Relaxed structures from a DFT study of interstitial Ta in SiC (P63mc); 4H polytype

They can include metastable forms, forms that only their symmetry keeps from distorting, and reference structures, such as a clean host or a free molecule. Many lattices were held, and may come from another functional. Learned potentials proposed many of the starting structures, and made any amorphous part.

A supercell with the defect (80 C, 80 Si and 1 Ta atoms, charge -1), relaxed in r2SCAN:
161
Lattice="-6.1558 10.6622 0 7.6948 -2.6655 -10.0772 -12.3116 -5.3311 0" pbc="T T T"
Si -3.074 -5.262 -10.067
Si 1.539 -2.662 -10.075
Si -1.524 -2.642 -10.074
Si -6.092 -0.03 -10.062
Si -3.053 -0.007 -10.074
Si 0.015 0.004 -10.074
Si -1.555 2.642 -10.075
Si -10.778 2.668 -10.063
Si -7.68 2.675 -10.059
Si -3.11 5.324 -10.075
Si -0.073 5.287 -10.07
Si 3.075 5.321 -10.062
C -6.154 -5.327 -8.193
C -3.079 -5.307 -8.179
C -7.689 -2.665 -8.193
C -4.614 -2.66 -8.189
C -1.537 -2.656 -8.181
C 1.537 -2.662 -8.183
C 4.611 -2.67 -8.191
C -9.228 -0.003 -8.195
C -6.129 -0.013 -8.172
C -3.069 -0.004 -8.182
C 0.006 0.001 -8.181
C 3.078 0 -8.186
C -10.773 2.668 -8.196
C -7.687 2.672 -8.188
C -4.616 2.66 -8.187
C -1.548 2.657 -8.183
C 1.535 2.665 -8.19
C -6.161 5.337 -8.188
C -3.093 5.325 -8.184
C -0.034 5.313 -8.186
Si -4.616 -6.214 -7.573
Si -6.154 -3.553 -7.562
Si -0.001 -3.552 -7.555
Si -3.086 -3.547 -7.558
Si -7.685 -0.889 -7.569
Si 4.619 -0.887 -7.565
Si -9.23 1.78 -7.607
Si -6.153 1.77 -7.565
Si -3.082 1.771 -7.552
Si -0.004 1.777 -7.555
Si 3.081 1.78 -7.564
Si -4.629 4.438 -7.557
Si -7.701 4.451 -7.567
Si 1.531 4.452 -7.588
Si -3.085 7.103 -7.558
Si 0.001 7.096 -7.588
Si -4.605 -0.894 -7.543
Si -1.534 -0.883 -7.549
Si 1.541 -0.887 -7.544
Si -1.557 4.433 -7.548
C -7.697 -6.22 -5.667
C -9.235 -3.552 -5.667
C -6.164 -3.556 -5.666
C -3.103 -3.562 -5.68
C -10.77 -0.864 -5.703
C -7.693 -0.887 -5.669
C -4.614 -0.892 -5.65
C -1.539 -0.887 -5.653
C -12.293 1.768 -5.703
C -9.225 1.783 -5.691
C -6.154 1.777 -5.665
C -3.08 1.774 -5.655
C -0.002 1.78 -5.659
C -10.778 4.439 -5.674
C -7.698 4.446 -5.668
C -4.623 4.442 -5.659
C -1.547 4.439 -5.656
C -6.16 7.109 -5.657
C -3.081 7.107 -5.66
C 1.538 -0.887 -5.641
Si -1.573 -2.682 -5.084
Si -9.228 0.015 -5.06
Si -10.761 2.66 -5.062
Si 1.541 2.703 -5.097
Si 0.004 5.334 -5.059
Si -1.509 7.98 -5.097
Si -9.234 -5.33 -5.018
Si -6.155 -5.334 -5.04
Si -7.697 -2.661 -5.039
Si -4.629 -2.669 -5.037
Si -6.156 0.001 -5.038
Si -3.08 -0.002 -5.025
Si 0.002 0.002 -5.009
Si -7.694 2.667 -5.05
Si -4.619 2.664 -5.036
Si -1.542 2.666 -5.028
Si -9.243 5.324 -5.048
Si -6.161 5.329 -5.034
Si -3.082 5.329 -5.03
Si -4.619 7.998 -5.011
C -4.651 -2.674 -3.151
C -10.766 -2.523 -3.236
C -12.3 0.005 -3.168
C -9.219 0.028 -3.166
C -13.727 2.599 -3.236
C -10.747 2.656 -3.168
C -7.684 2.669 -3.158
C -12.306 5.326 -3.151
C -9.252 5.307 -3.158
C -7.829 7.921 -3.225
C -9.202 -5.313 -3.122
C -7.698 -2.655 -3.15
C -6.158 0.004 -3.148
C -3.091 -0.002 -3.139
C -0.031 0.017 -3.116
C -4.616 2.665 -3.148
C -1.542 2.669 -3.142
C -6.162 5.321 -3.146
C -3.075 5.324 -3.144
C -4.621 7.961 -3.118
Si -10.765 -4.169 -2.554
Si -15.145 3.43 -2.554
Si -7.683 -4.434 -2.497
Si -6.171 -1.772 -2.515
Si -3.135 -1.783 -2.514
Si -12.325 -1.745 -2.52
Si -9.213 -1.729 -2.521
Si -13.828 0.859 -2.521
Si -10.763 0.89 -2.524
Si -7.687 0.902 -2.521
Si -4.622 0.89 -2.514
Si -1.55 0.892 -2.492
Si -12.259 3.547 -2.521
Si -9.225 3.539 -2.523
Si -6.152 3.551 -2.518
Si -3.077 3.553 -2.513
Si -10.778 6.211 -2.516
Si -7.725 6.173 -2.517
Si -4.618 6.206 -2.495
Si -6.396 8.738 -2.55
Ta -16.933 4.44 -1.585
C -10.754 -4.221 -0.652
C -6.173 -1.771 -0.621
C -12.316 -1.745 -0.629
C -9.223 -1.727 -0.626
C -13.824 0.87 -0.63
C -10.762 0.89 -0.626
C -7.684 0.904 -0.624
C -4.62 0.89 -0.621
C -1.553 0.894 -0.612
C -15.188 3.461 -0.647
C -12.261 3.54 -0.625
C -9.221 3.538 -0.625
C -6.149 3.553 -0.623
C -3.075 3.554 -0.621
C -13.832 6.232 -0.616
C -10.777 6.211 -0.622
C -7.73 6.179 -0.625
C -4.616 6.202 -0.615
C -6.353 8.761 -0.649
C -9.288 8.87 -0.625
Si -13.843 -2.662 -0.006
Si -7.709 -2.656 -0.002
Si -15.38 0.003 -0.006
Si -12.306 0.004 -0.001
Si -3.083 -0.01 -0.003
Si -4.613 2.667 0
Si -12.312 5.319 -0.001
Si -6.163 5.333 -0.004
